Relaxed surfaces of Na2ZnSi5 (I-42d)

Miller indices refer to the conventional cell with roughly a = 5.6 Å, c = 19.3 Å. A slab's termination, or an adsorbate's site, needn't be the most stable one. Unless it was free, the lattice is the bulk crystal's, which may come from another functional.

A (101) slab (16 Na, 40 Si and 8 Zn atoms), relaxed in r2SCAN+rVV10 with the first 22 atoms held:
64
Lattice="10.4563 0 0 2.964 10.7324 0 0 0 25.5211" pbc="T T F"
Si 10.939 3.728 11.209
Si 12.421 9.094 11.209
Si 3.746 1.853 11.423
Si 5.228 7.219 11.423
Si 7.509 1.645 11.505
Si 8.991 7.011 11.505
Si 2.837 4.018 11.839
Si 4.319 9.385 11.839
Na 0.609 1.276 12.644
Na 2.091 6.642 12.644
Zn 8.974 3.297 12.761
Zn 10.456 8.663 12.761
Si 6.583 0.239 13.309
Si 8.065 5.605 13.309
Na 6.143 3.232 13.429
Na 7.625 8.598 13.429
Si 4.229 0.889 13.55
Si 5.711 6.255 13.55
Zn 3.746 4.741 14.098
Zn 5.228 10.107 14.098
Na 11.371 4.079 14.214
Na 12.853 9.445 14.214
Na 8.296 8.539 6.89
Na 8.603 2.731 7.659
Si 9.515 5.795 7.853
Zn 10.889 7.84 7.973
Si 7.129 6.103 8.135
Na 1.687 4.144 8.244
Si 10.703 10.296 8.167
Si 5.67 0.521 8.279
Na 4.513 7.823 8.279
Zn 5.494 4.522 9.064
Zn 6.793 9.884 9.177
Si 10.873 1.832 9.652
Si 12.43 7.179 9.734
Si 5.676 2.177 10.008
Si 7.156 7.542 10.046
Si 8.973 0.411 10.058
Si 10.466 5.856 10.091
Si 2.15 0.376 10.334
Si 3.726 5.661 10.316
Na 7.931 4.46 10.462
Na 9.224 9.789 10.637
Si 9.403 2.181 15.021
Si 10.77 7.594 15.073
Si 4.143 2.527 15.289
Si 5.689 7.855 15.345
Si 7.444 0.888 15.409
Si 8.921 6.126 15.428
Si 0.807 0.774 15.702
Si 2.205 6.188 15.671
Si 3.637 7.851 16.411
Si 2.162 2.499 16.488
Si 9.545 4.052 16.539
Si 10.834 9.536 16.56
Si 6.06 2.402 16.655
Na 7.615 10.13 16.685
Si 7.237 6.919 16.933
Si 13.128 9.814 17.025
Zn 7.231 4.494 17.059
Si 1.306 4.504 17.248
Na 4.438 5.038 17.357
Na 8.697 1.624 18.086
Na 10.042 7.041 18.106

A (103) slab (24 Na, 60 Si and 12 Zn atoms), relaxed in r2SCAN+rVV10 with the first 34 atoms held:
96
Lattice="5.5671 0 0 0 25.5789 0 0 0 27.4698" pbc="T T F"
Na 1.967 11.931 11.627
Na 4.75 24.721 11.627
Si 2.784 1.885 12.154
Na 4.175 5.003 12.245
Si 0 14.674 12.154
Na 1.392 17.793 12.245
Si 0.938 3.378 12.384
Si 3.722 16.168 12.384
Si 4.766 12.499 12.715
Si 1.982 25.288 12.715
Zn 2.784 7.371 13.208
Zn 0 20.16 13.208
Si 0.801 8.954 13.334
Si 3.585 21.744 13.334
Si 4.629 2.332 13.597
Si 1.845 15.122 13.597
Na 3.6 10.114 13.735
Na 0.817 22.903 13.735
Si 1.845 5.106 13.873
Si 4.629 17.895 13.873
Si 0.801 11.274 14.136
Si 3.585 24.063 14.136
Zn 0 0.067 14.262
Zn 2.784 12.857 14.262
Si 4.766 7.729 14.755
Si 1.982 20.518 14.755
Si 3.722 4.06 15.086
Si 0.938 16.849 15.086
Na 1.392 2.435 15.225
Na 4.175 15.224 15.225
Si 0 5.553 15.316
Si 2.784 18.343 15.316
Na 1.967 8.296 15.843
Na 4.75 21.086 15.843
Na 2.572 17.124 7.067
Na 3.955 8.302 7.483
Na 2.578 22.586 7.806
Si 3.705 19.856 8.115
Si 2.683 5.443 8.229
Si 0.968 7.041 8.162
Si 5.467 18.279 8.264
Na 0.738 0.915 8.55
Na 3.564 13.658 8.748
Si 4.84 16.235 8.946
Si 2.063 3.461 9.045
Si 0.787 12.508 9.035
Si 3.528 25.279 9.012
Zn 2.622 10.898 9.248
Si 4.675 5.941 9.342
Zn 5.396 23.702 9.264
Si 1.903 18.787 9.379
Si 4.753 21.407 9.616
Si 1.931 8.632 9.657
Si 3.638 1.933 9.916
Si 0.858 14.752 9.919
Zn 5.453 3.592 9.996
Zn 2.684 16.404 10.043
Si 4.824 11.385 10.51
Si 2.008 24.167 10.525
Si 3.798 7.66 10.853
Si 1.018 20.469 10.879
Na 1.398 6.019 11.005
Na 4.202 18.817 11.004
Si 0.045 9.177 11.069
Si 2.858 21.962 11.063
Si 0.074 11.055 16.407
Si 2.829 23.84 16.401
Na 4.181 1.419 16.464
Na 1.418 14.2 16.466
Si 3.802 12.548 16.591
Si 1.014 25.357 16.616
Si 4.792 8.85 16.945
Si 2.041 21.632 16.96
Zn 5.468 16.613 17.427
Zn 2.669 3.846 17.474
Si 0.855 5.505 17.554
Si 3.642 18.265 17.551
Si 4.715 24.385 17.813
Si 1.97 11.61 17.854
Si 1.891 1.497 18.128
Si 4.687 14.23 18.091
Zn 2.612 9.315 18.206
Zn 5.405 22.119 18.221
Si 4.846 3.978 18.425
Si 3.571 20.509 18.435
Si 0.745 7.738 18.458
Si 2.056 16.782 18.523
Na 0.781 19.359 18.722
Na 3.521 6.523 18.92
Si 5.466 1.995 19.241
Si 2.683 14.739 19.205
Si 3.752 0.397 19.307
Si 0.921 13.161 19.355
Na 5.362 10.431 19.664
Na 1.172 24.715 19.986
Na 5.355 15.893 20.403

A (101) slab (8 Na, 20 Si and 4 Zn atoms), relaxed in r2SCAN+rVV10 with the first 12 atoms held:
32
Lattice="5.5671 0 0 -2.7835 10.079 0 0 0 24.973" pbc="T T F"
Si -0.938 9.552 10.661
Si 2.784 3.118 10.875
Si 1.982 6.8 10.957
Si 0.938 1.665 11.291
Na 4.175 0.247 12.096
Zn 0 7.773 12.212
Si 3.585 6.282 12.761
Na 0.817 5.061 12.881
Si 3.585 3.84 13.002
Zn 0 2.349 13.55
Na -1.392 9.875 13.666
Si 0.938 8.457 14.472
Na 0.92 6.909 6.999
Si -1.809 7.682 7.522
Si 3.564 5.408 7.695
Na 1.146 0.672 7.762
Zn -0.145 3.975 8.515
Si 0.92 10.043 9.158
Si 2.015 4.895 9.476
Si 2.725 8.526 9.524
Si 4.651 2.045 9.778
Na -0.773 6.338 10.056
Si 1.994 3.333 14.728
Si 2.766 6.935 14.892
Si 4.603 0.546 15.096
Si 2.589 1.422 15.889
Si -0.972 8.085 15.943
Na -0.656 3.439 16.391
Si 2.318 5.082 16.358
Si 0.885 0.072 16.719
Zn 0.332 6.287 16.709
Na 1.029 9.384 17.82

A (110) slab (12 Na, 30 Si and 6 Zn atoms), relaxed in r2SCAN+rVV10 with the first 18 atoms held:
48
Lattice="7.873 0 0 -3.9365 9.687 0 0 0 26.1377" pbc="T T F"
Si -0.097 3.562 10.855
Si -2.065 8.406 11.347
Na 2.375 2.422 11.678
Si 5.167 6.125 11.988
Si 0 0 12.085
Zn 3.937 0 12.085
Si 2.706 6.125 12.182
Na 5.498 2.422 12.491
Si 2.065 8.406 12.823
Si 0.097 3.562 13.315
Na -0.407 7.265 13.646
Si 0.738 1.281 13.956
Zn -1.968 4.844 14.053
Si 1.968 4.844 14.053
Si 3.198 1.281 14.15
Na 4.343 7.265 14.46
Si 3.839 3.562 14.791
Si 1.871 8.406 15.283
Na 5.705 2.148 7.388
Na 3.904 6.01 7.7
Si 1.709 8.117 7.856
Si 1.036 5.875 8.011
Na 1.717 2.203 8.313
Si -0.012 9.561 8.271
Si -1.171 6.178 8.482
Zn 3.726 9.17 8.625
Si -1.922 8.357 8.925
Si 4.085 3.503 9.508
Si 4.69 1.266 10.041
Zn 1.999 4.782 10.093
Si 7.112 1.329 10.186
Si 5.887 4.8 10.202
Na 0.621 7.422 10.475
Na 6.526 2.579 15.663
Si -0.018 9.644 15.936
Si 1.207 6.173 15.952
Zn -3.906 9.625 16.045
Si -1.215 6.11 16.096
Si -1.819 8.346 16.63
Si 3.982 3.514 17.213
Zn 1.758 4.326 17.513
Si 4.733 1.334 17.656
Na 3.685 7.047 17.825
Si 5.893 4.718 17.867
Si 6.941 1.032 18.126
Si -0.26 3.273 18.281
Na 1.936 1.166 18.438
Na -0.199 6.991 18.75

A (105) slab (32 Na, 80 Si and 16 Zn atoms), relaxed in r2SCAN+rVV10 with the first 54 atoms held:
128
Lattice="11.1341 0 0 -2.7835 16.957 0 0 0 27.5412" pbc="T T F"
Si 0.801 5.234 11.503
Si 6.368 5.234 11.503
Na -1.392 15.406 11.714
Na 4.175 15.406 11.714
Si -0.801 8.821 11.785
Si 4.766 8.821 11.785
Si 0 11.068 11.783
Si 5.567 11.068 11.783
Si 3.722 0.057 11.984
Si 9.289 0.057 11.984
Na 3.6 6.257 12.18
Na 9.167 6.257 12.18
Si -1.845 12.457 12.377
Si 3.722 12.457 12.377
Si 0 1.447 12.578
Si 5.567 1.447 12.578
Si 4.766 3.693 12.576
Si 10.333 3.693 12.576
Na 1.392 14.065 12.647
Na 6.959 14.065 12.647
Si 0.801 7.281 12.857
Si 6.368 7.281 12.857
Si 1.845 11.142 13.292
Si 7.412 11.142 13.292
Zn 2.784 8.783 13.373
Zn 8.351 8.783 13.373
Na 1.967 3.973 13.771
Na 7.534 3.973 13.771
Si -0.938 13.76 14.249
Si 4.629 13.76 14.249
Zn 0 16.119 14.168
Zn 5.567 16.119 14.168
Si 0.801 0.665 14.684
Si 6.368 0.665 14.684
Na -1.392 10.837 14.894
Na 4.175 10.837 14.894
Si 4.766 4.252 14.965
Si 10.333 4.252 14.965
Si 0 6.499 14.963
Si 5.567 6.499 14.963
Si 0.938 12.445 15.164
Si 6.506 12.445 15.164
Na 3.6 1.688 15.361
Na 9.167 1.688 15.361
Si 3.722 7.888 15.557
Si 9.289 7.888 15.557
Na 1.392 9.496 15.827
Na 6.959 9.496 15.827
Si 2.784 13.835 15.758
Si 8.351 13.835 15.758
Si 1.982 16.081 15.756
Si 7.55 16.081 15.756
Si 0.801 2.712 16.038
Si 6.368 2.712 16.038
Na 8.021 14.552 7.452
Na 9.194 10.715 7.869
Na 3.576 10.828 7.892
Na 6.531 3.088 8.239
Si 0.817 9.615 8.231
Si 6.377 9.631 8.223
Na 0.962 3.092 8.259
Si 3.773 4.222 8.634
Si 9.339 4.225 8.629
Na 3.81 1.268 8.671
Na 9.37 1.295 8.741
Zn 2.579 8 8.681
Zn 8.138 7.99 8.682
Si -0.796 13.275 8.938
Si -0.148 15.422 8.933
Si 5.43 15.454 8.868
Si 4.798 13.308 9.127
Si 0.928 0.105 9.207
Si 6.504 0.126 9.202
Si 2.117 5.681 9.277
Si 7.681 5.674 9.286
Si -0.205 5.82 9.395
Si 5.361 5.822 9.39
Si -0.656 8.197 9.45
Si 4.913 8.205 9.448
Si 0.817 11.664 9.583
Si 6.426 11.664 9.604
Zn 2.627 13.235 10.103
Si 1.872 15.704 10.095
Si 7.411 15.706 10.137
Zn 8.259 13.224 10.175
Zn 2.862 3.614 10.909
Zn 8.427 3.61 10.911
Na 2.085 9.395 10.87
Na 7.644 9.373 10.874
Si 1.867 1.358 11.065
Si 7.431 1.354 11.074
Si 1.867 6.586 16.475
Si 7.432 6.59 16.467
Zn 2.864 4.334 16.633
Zn 8.424 4.33 16.63
Na -0.708 15.529 16.666
Na 4.866 15.513 16.672
Si -0.94 9.196 17.402
Si 4.658 9.199 17.446
Zn -0.094 11.675 17.368
Zn 5.411 11.669 17.436
Si -1.926 13.237 17.936
Si 3.602 13.241 17.959
Si -0.204 2.122 18.149
Si 5.362 2.127 18.148
Si 2.129 16.706 18.091
Si 7.697 16.697 18.094
Si 2.116 2.271 18.259
Si 7.684 2.263 18.263
Si 0.927 7.841 18.334
Si 6.506 7.819 18.337
Si 7.581 11.592 18.412
Si 2.636 9.48 18.608
Si 1.988 11.627 18.596
Si 8.217 9.448 18.677
Na 9.37 6.648 18.795
Si 3.774 3.725 18.909
Si 9.339 3.717 18.912
Na 3.811 6.678 18.867
Zn -0.213 16.911 18.857
Zn 5.366 16.902 18.866
Na 0.962 4.854 19.285
Na 6.533 4.856 19.303
Si -1.971 15.269 19.317
Si 3.598 15.29 19.314
Na 6.359 14.073 19.647
Na 0.844 14.186 19.673
Na -0.31 10.323 20.092

A (105) slab (32 Na, 80 Si and 16 Zn atoms), relaxed in r2SCAN+rVV10 with the first 54 atoms held:
128
Lattice="11.1341 0 0 -2.7835 16.957 0 0 0 27.5412" pbc="T T F"
Si 0.801 5.234 11.503
Si 6.368 5.234 11.503
Na -1.392 15.406 11.714
Na 4.175 15.406 11.714
Si -0.801 8.821 11.785
Si 4.766 8.821 11.785
Si 0 11.068 11.783
Si 5.567 11.068 11.783
Si 3.722 0.057 11.984
Si 9.289 0.057 11.984
Na 3.6 6.257 12.18
Na 9.167 6.257 12.18
Si -1.845 12.457 12.377
Si 3.722 12.457 12.377
Si 0 1.447 12.578
Si 5.567 1.447 12.578
Si 4.766 3.693 12.576
Si 10.333 3.693 12.576
Na 1.392 14.065 12.647
Na 6.959 14.065 12.647
Si 0.801 7.281 12.857
Si 6.368 7.281 12.857
Si 1.845 11.142 13.292
Si 7.412 11.142 13.292
Zn 2.784 8.783 13.373
Zn 8.351 8.783 13.373
Na 1.967 3.973 13.771
Na 7.534 3.973 13.771
Si -0.938 13.76 14.249
Si 4.629 13.76 14.249
Zn 0 16.119 14.168
Zn 5.567 16.119 14.168
Si 0.801 0.665 14.684
Si 6.368 0.665 14.684
Na -1.392 10.837 14.894
Na 4.175 10.837 14.894
Si 4.766 4.252 14.965
Si 10.333 4.252 14.965
Si 0 6.499 14.963
Si 5.567 6.499 14.963
Si 0.938 12.445 15.164
Si 6.506 12.445 15.164
Na 3.6 1.688 15.361
Na 9.167 1.688 15.361
Si 3.722 7.888 15.557
Si 9.289 7.888 15.557
Na 1.392 9.496 15.827
Na 6.959 9.496 15.827
Si 2.784 13.835 15.758
Si 8.351 13.835 15.758
Si 1.982 16.081 15.756
Si 7.55 16.081 15.756
Si 0.801 2.712 16.038
Si 6.368 2.712 16.038
Na 3.576 10.74 7.534
Na 7.538 13.971 7.456
Na 9.228 10.62 7.73
Si 6.356 9.647 8.224
Na 0.957 3.065 8.289
Na 6.52 3.058 8.273
Si 0.857 9.657 8.321
Na 3.773 1.232 8.63
Si 3.778 4.206 8.634
Si 9.345 4.213 8.624
Si -0.909 13.253 8.611
Na 9.349 1.256 8.699
Zn 8.101 7.969 8.705
Si 5.371 15.414 8.93
Zn 2.469 8.003 9.008
Si 4.718 13.259 9.049
Si -0.214 15.369 8.952
Si 0.921 0.089 9.203
Si 6.466 0.11 9.193
Si 2.121 5.643 9.309
Si 7.685 5.654 9.285
Si -0.209 5.821 9.39
Si 5.355 5.818 9.388
Si -0.637 8.203 9.471
Si 4.922 8.205 9.468
Si 0.664 11.744 9.555
Si 6.406 11.688 9.596
Zn 2.548 13.261 10.066
Si 1.823 15.692 10.101
Si 7.408 15.694 10.11
Zn 8.306 13.229 10.191
Na 2.706 10.254 10.672
Zn 2.871 3.591 10.913
Zn 8.434 3.59 10.907
Na 7.707 9.475 10.858
Si 7.42 1.345 11.067
Si 1.862 1.353 11.065
Si 1.861 6.594 16.478
Si 7.42 6.6 16.473
Zn 2.867 4.35 16.63
Zn 8.438 4.361 16.632
Na -0.635 15.412 16.683
Na 5.502 14.638 16.877
Si -0.944 9.209 17.431
Si 4.607 9.211 17.44
Zn -0.044 11.668 17.353
Zn 5.333 11.644 17.469
Si -1.949 13.208 17.944
Si 3.45 13.16 17.986
Si 2.149 16.699 18.072
Si 7.707 16.697 18.072
Si -0.21 2.126 18.152
Si 5.357 2.126 18.153
Si 7.687 2.307 18.228
Si 2.12 2.286 18.261
Si 6.464 7.833 18.349
Si 0.922 7.861 18.338
Si 7.499 11.641 18.497
Zn 5.253 16.902 18.526
Si 2.57 9.538 18.589
Si 8.153 9.486 18.614
Na 9.349 6.688 18.837
Zn -0.249 16.929 18.832
Si 3.775 3.738 18.911
Si 9.347 3.733 18.914
Na 3.772 6.715 18.917
Si 1.873 11.655 18.934
Na 0.955 4.885 19.238
Si 3.643 15.247 19.219
Na 6.521 4.884 19.276
Si -1.994 15.251 19.315
Na 0.882 14.286 19.822
Na 6.36 14.166 20.016
Na -0.816 10.934 20.086

A (102) slab (20 Na, 50 Si and 10 Zn atoms), relaxed in r2SCAN+rVV10 with the first 31 atoms held:
80
Lattice="5.5671 0 0 0 22.3455 0 0 0 26.4242" pbc="T T F"
Si 1.982 7.755 11.283
Si 1.845 13.273 11.402
Si 4.629 10.498 11.655
Si 4.766 16.016 11.774
Na 1.392 0.306 12.237
Si 3.585 4.391 12.56
Zn 0 2.812 12.735
Na 0.817 5.606 12.735
Zn 0 8.399 12.735
Si 0 13.985 12.735
Na 1.967 16.778 12.735
Si 0 19.572 12.735
Si 3.722 21.082 12.679
Si 3.722 12.475 12.791
Si 3.585 6.82 12.91
Na 1.392 10.906 13.234
Si 4.766 17.541 13.696
Si 4.629 0.714 13.816
Si 1.845 20.283 14.068
Si 1.982 3.456 14.187
Na 4.175 10.092 14.65
Si 0.801 14.177 14.973
Si 2.784 1.426 15.149
Na 4.75 4.219 15.149
Si 2.784 7.012 15.149
Si 0.938 8.522 15.093
Zn 2.784 12.598 15.149
Na 3.6 15.391 15.149
Zn 2.784 18.185 15.149
Si 0.938 22.261 15.205
Si 0.801 16.606 15.324
Na 0.782 7.975 6.86
Na 2.059 3.758 7.333
Na 1.816 15.717 7.454
Na 2.036 20.066 7.525
Si 3.519 6.94 7.701
Si 3.766 1.396 7.895
Si 3.353 9.337 7.937
Si 5.469 17.955 8.043
Si 5.46 22.215 8.186
Zn 5.339 5.533 8.41
Zn 5.425 10.406 8.437
Si 4.638 15.84 8.572
Si 4.751 3.287 8.98
Si 4.74 20.146 8.969
Si 1.842 0.626 9.209
Si 2.021 6.213 9.404
Na 4.294 13.023 9.55
Si 0.766 16.798 10.104
Na 4.811 7.667 10.178
Si 2.87 4.13 10.308
Si 2.779 9.753 10.254
Si 0.973 11.306 10.344
Zn 2.773 15.373 10.339
Na 3.456 18.118 10.328
Zn 2.734 20.883 10.328
Si 1.031 2.614 10.372
Si 0.783 19.287 10.496
Na 4.197 1.054 10.835
Na 4.352 20.526 15.499
Si 1.992 4.951 16.141
Si 1.77 10.506 16.245
Si 4.684 7.808 16.491
Si 4.717 13.35 16.571
Si 5.32 11.197 17.225
Si 3.754 1.777 17.333
Zn 5.379 5.628 17.3
Si 5.477 16.849 17.501
Si 3.767 18.563 17.478
Zn 5.533 22.335 17.519
Si 3.634 9.669 17.631
Si 2.315 16.736 17.574
Si 3.526 4.12 17.83
Si 2.308 0.003 18.004
Na 1.875 13.147 18.15
Si 4.063 15.095 18.177
Na 0.88 2.81 18.383
Si 3.906 20.742 18.43
Na 2.566 7.01 18.5
Na 1.096 19.599 18.816

A (001) slab (8 Na, 20 Si and 4 Zn atoms), relaxed in r2SCAN+rVV10 with the first 18 atoms held:
32
Lattice="5.5671 0 0 0 5.5671 0 0 0 34.194" pbc="T T F"
Na 1.392 0.817 12.254
Na 4.175 4.75 12.254
Si 4.629 1.982 13.394
Si 0.938 3.585 13.394
Zn 0 0 14.675
Si 2.784 2.784 14.675
Si 1.982 0.938 15.957
Si 3.585 4.629 15.957
Na 4.75 1.392 17.097
Na 0.817 4.175 17.097
Si 1.982 1.845 18.237
Si 3.585 3.722 18.237
Si 2.784 0 19.519
Zn 0 2.784 19.519
Si 4.629 0.801 20.8
Si 0.938 4.766 20.8
Na 1.392 1.967 21.941
Na 4.175 3.6 21.941
Na 2.978 2.551 8.055
Si 0.786 0.767 8.886
Si 4.746 4.793 8.863
Si 0.008 2.792 9.807
Zn 2.768 5.55 9.884
Si 3.719 2.001 11.136
Si 1.853 3.564 11.139
Si 3.715 0.78 23.055
Si 1.848 4.784 23.058
Zn 2.799 2.766 24.31
Si 5.559 0.009 24.387
Si 0.821 2.009 25.331
Si 4.781 3.55 25.308
Na 2.589 5.335 26.139

A (001) slab (8 Na, 20 Si and 4 Zn atoms), relaxed in r2SCAN+rVV10 with the first 18 atoms held:
32
Lattice="5.5671 0 0 0 5.5671 0 0 0 34.194" pbc="T T F"
Na 1.392 0.817 12.254
Na 4.175 4.75 12.254
Si 4.629 1.982 13.394
Si 0.938 3.585 13.394
Zn 0 0 14.675
Si 2.784 2.784 14.675
Si 1.982 0.938 15.957
Si 3.585 4.629 15.957
Na 4.75 1.392 17.097
Na 0.817 4.175 17.097
Si 1.982 1.845 18.237
Si 3.585 3.722 18.237
Si 2.784 0 19.519
Zn 0 2.784 19.519
Si 4.629 0.801 20.8
Si 0.938 4.766 20.8
Na 1.392 1.967 21.941
Na 4.175 3.6 21.941
Na 3.387 2.107 7.882
Si 0.815 0.813 8.8
Si 4.766 4.819 8.901
Si 0.027 2.799 9.809
Zn 2.75 5.525 9.884
Si 3.727 2.006 11.128
Si 1.859 3.557 11.143
Si 3.708 0.774 23.051
Si 1.84 4.79 23.066
Zn 2.817 2.742 24.31
Si 5.54 0.016 24.385
Si 0.801 2.036 25.293
Si 4.752 3.596 25.394
Na 2.18 4.89 26.312

A (105) slab (32 Na, 80 Si and 16 Zn atoms), relaxed in r2SCAN+rVV10 with the first 54 atoms held:
128
Lattice="5.5671 0 0 0 33.914 0 0 0 27.5412" pbc="T T F"
Si 0.801 5.234 11.503
Si 3.585 22.191 11.503
Na 4.175 15.406 11.714
Na 1.392 32.363 11.714
Si 4.766 8.821 11.785
Si 0 11.068 11.783
Si 1.982 25.778 11.785
Si 2.784 28.025 11.783
Si 3.722 0.057 11.984
Si 0.938 17.014 11.984
Na 3.6 6.257 12.18
Na 0.817 23.214 12.18
Si 3.722 12.457 12.377
Si 0.938 29.414 12.377
Si 0 1.447 12.578
Si 4.766 3.693 12.576
Na 1.392 14.065 12.647
Si 2.784 18.404 12.578
Si 1.982 20.65 12.576
Na 4.175 31.022 12.647
Si 0.801 7.281 12.857
Si 3.585 24.238 12.857
Si 1.845 11.142 13.292
Si 4.629 28.099 13.292
Zn 2.784 8.783 13.373
Zn 0 25.74 13.373
Na 1.967 3.973 13.771
Na 4.75 20.93 13.771
Si 4.629 13.76 14.249
Zn 0 16.119 14.168
Si 1.845 30.717 14.249
Zn 2.784 33.076 14.168
Si 0.801 0.665 14.684
Si 3.585 17.622 14.684
Na 4.175 10.837 14.894
Na 1.392 27.794 14.894
Si 4.766 4.252 14.965
Si 0 6.499 14.963
Si 1.982 21.209 14.965
Si 2.784 23.456 14.963
Si 0.938 12.445 15.164
Si 3.722 29.402 15.164
Na 3.6 1.688 15.361
Na 0.817 18.645 15.361
Si 3.722 7.888 15.557
Si 0.938 24.845 15.557
Na 1.392 9.496 15.827
Si 2.784 13.835 15.758
Si 1.982 16.081 15.756
Na 4.175 26.453 15.827
Si 0 30.792 15.758
Si 4.766 33.038 15.756
Si 0.801 2.712 16.038
Si 3.585 19.669 16.038
Na 2.021 13.995 7.488
Na 3.659 10.633 7.764
Na 0.784 28.06 7.854
Si 0.837 9.641 8.239
Si 3.625 26.734 8.246
Na 0.969 3.084 8.253
Zn 5.497 25.228 8.275
Si 5.01 22.941 8.381
Na 3.776 20.138 8.534
Na 3.809 1.28 8.637
Si 3.78 4.223 8.623
Zn 2.556 7.975 8.733
Si 4.717 13.255 8.759
Na 1.016 18.347 8.8
Si 1.023 21.402 8.888
Si 2.647 32.468 8.903
Si 5.357 15.421 8.957
Si 2.019 30.35 9.141
Si 0.935 0.16 9.225
Si 3.684 17.081 9.189
Si 2.125 5.665 9.285
Si 2.821 22.917 9.34
Si 5.364 5.824 9.391
Si 2.159 25.249 9.413
Si 4.928 8.206 9.452
Si 0.791 11.709 9.569
Si 3.622 28.7 9.631
Si 1.843 15.697 10.11
Zn 5.441 30.261 10.137
Si 4.649 32.693 10.101
Zn 2.688 13.201 10.2
Na 4.862 26.221 10.798
Zn 2.875 3.613 10.914
Na 2.16 9.524 10.854
Zn 5.547 20.61 11.031
Si 1.877 1.375 11.085
Si 4.644 18.306 11.075
Zn 2.764 4.292 16.51
Si 1.86 6.597 16.466
Si 4.661 23.528 16.456
Zn 0.092 21.29 16.627
Na 4.944 15.378 16.687
Na 2.079 32.595 16.743
Zn 5.471 11.701 17.341
Si 4.627 9.206 17.431
Si 1.866 26.123 17.44
Zn 2.657 28.555 17.404
Si 0.838 30.117 17.91
Si 3.575 13.193 17.972
Si 2.145 16.696 18.089
Si 4.942 33.567 18.128
Si 0.037 1.985 18.201
Si 2.58 19.079 18.15
Si 4.908 19.237 18.257
Si 3.718 24.742 18.316
Si 0.901 7.821 18.353
Si 4.803 28.467 18.4
Si 2.573 9.482 18.584
Si 5.431 26.349 18.638
Si 3.806 3.5 18.653
Na 3.8 6.555 18.741
Si 1.934 11.647 18.783
Zn 5.339 16.927 18.809
Si 0.997 20.679 18.918
Na 1.026 23.623 18.904
Na 0.992 4.765 19.007
Si 2.227 1.962 19.16
Si 3.62 15.261 19.302
Na 3.753 21.819 19.288
Si 0.841 32.082 19.296
Zn 2.713 33.589 19.266
Na 3.568 30.756 19.687
Na 0.876 14.27 19.777
Na 4.805 10.908 20.053

A (105) slab (16 Na, 40 Si and 8 Zn atoms), relaxed in r2SCAN+rVV10 with the first 26 atoms held:
64
Lattice="5.5671 0 0 -2.7835 16.957 0 0 0 27.1436" pbc="T T F"
Si 0.801 5.234 11.503
Na -1.392 15.406 11.714
Si -0.801 8.821 11.785
Si 0 11.068 11.783
Si 3.722 0.057 11.984
Na 3.6 6.257 12.18
Si -1.845 12.457 12.377
Si 0 1.447 12.578
Si 4.766 3.693 12.576
Na 1.392 14.065 12.647
Si 0.801 7.281 12.857
Si 1.845 11.142 13.292
Zn 2.784 8.783 13.373
Na 1.967 3.973 13.771
Si -0.938 13.76 14.249
Zn 0 16.119 14.168
Si 0.801 0.665 14.684
Na -1.392 10.837 14.894
Si 4.766 4.252 14.965
Si 0 6.499 14.963
Si 0.938 12.445 15.164
Na 3.6 1.688 15.361
Si 3.722 7.888 15.557
Na 1.392 9.496 15.827
Si 2.784 13.835 15.758
Si 1.982 16.081 15.756
Na 2.009 13.946 7.493
Na 3.672 10.592 7.751
Na 0.957 3.072 8.276
Si 0.849 9.617 8.252
Si 3.779 4.209 8.621
Na 3.78 1.262 8.709
Zn 2.565 7.959 8.754
Si -0.857 13.224 8.754
Si -0.211 15.385 8.96
Si 0.903 0.095 9.186
Si 2.117 5.644 9.292
Si -0.203 5.809 9.39
Si -0.64 8.191 9.451
Si 0.792 11.696 9.566
Si 1.842 15.678 10.116
Zn 2.685 13.186 10.207
Zn 2.875 3.596 10.906
Na 2.178 9.544 10.855
Si 1.854 1.352 11.059
Si 0.777 2.725 16.034
Si 1.882 6.579 16.44
Zn 2.759 4.284 16.499
Na -0.71 15.653 16.754
Si -0.928 9.153 17.448
Zn -0.127 11.587 17.406
Si -1.945 13.146 17.906
Si 2.156 16.597 18.134
Si 0.041 1.969 18.197
Si 0.93 7.768 18.302
Si 2.027 11.482 18.381
Si 3.797 3.469 18.628
Si 2.647 9.359 18.662
Na 3.815 6.538 18.799
Na 0.993 4.752 18.994
Si 2.223 1.939 19.172
Si -1.949 15.106 19.306
Zn -0.068 16.613 19.284
Na 0.789 13.777 19.694

A (105) slab (16 Na, 40 Si and 8 Zn atoms), relaxed in r2SCAN+rVV10 with the first 26 atoms held:
64
Lattice="5.5671 0 0 -2.7835 16.957 0 0 0 27.1436" pbc="T T F"
Si 0.801 5.234 11.503
Na -1.392 15.406 11.714
Si -0.801 8.821 11.785
Si 0 11.068 11.783
Si 3.722 0.057 11.984
Na 3.6 6.257 12.18
Si -1.845 12.457 12.377
Si 0 1.447 12.578
Si 4.766 3.693 12.576
Na 1.392 14.065 12.647
Si 0.801 7.281 12.857
Si 1.845 11.142 13.292
Zn 2.784 8.783 13.373
Na 1.967 3.973 13.771
Si -0.938 13.76 14.249
Zn 0 16.119 14.168
Si 0.801 0.665 14.684
Na -1.392 10.837 14.894
Si 4.766 4.252 14.965
Si 0 6.499 14.963
Si 0.938 12.445 15.164
Na 3.6 1.688 15.361
Si 3.722 7.888 15.557
Na 1.392 9.496 15.827
Si 2.784 13.835 15.758
Si 1.982 16.081 15.756
Na 3.764 10.368 7.381
Na 1.882 13.79 7.447
Na 0.952 3.079 8.314
Si 0.9 9.678 8.329
Si 3.783 4.225 8.621
Si -0.959 13.202 8.631
Na 3.762 1.26 8.683
Si -0.259 15.362 8.937
Zn 2.506 8.011 9.059
Si 0.888 0.089 9.184
Si 2.127 5.651 9.325
Si -0.201 5.829 9.39
Si -0.607 8.211 9.473
Si 0.682 11.758 9.571
Si 1.801 15.686 10.1
Zn 2.643 13.27 10.202
Na 2.795 10.314 10.614
Zn 2.88 3.585 10.9
Si 1.851 1.348 11.06
Si 0.756 2.647 16.052
Si 1.869 6.585 16.463
Zn 2.863 4.342 16.628
Na -0.688 15.492 16.68
Si -0.931 9.193 17.444
Zn -0.147 11.644 17.429
Si -1.965 13.236 17.948
Si 2.108 16.675 18.092
Si -0.238 2.096 18.172
Si 2.097 2.253 18.245
Si 0.934 7.828 18.317
Si 1.995 11.584 18.456
Si 2.633 9.45 18.637
Si 3.75 3.714 18.903
Na 3.797 6.688 18.902
Zn -0.25 16.897 18.882
Na 0.948 4.859 19.273
Si -2.009 15.257 19.328
Na 0.758 14.026 19.709
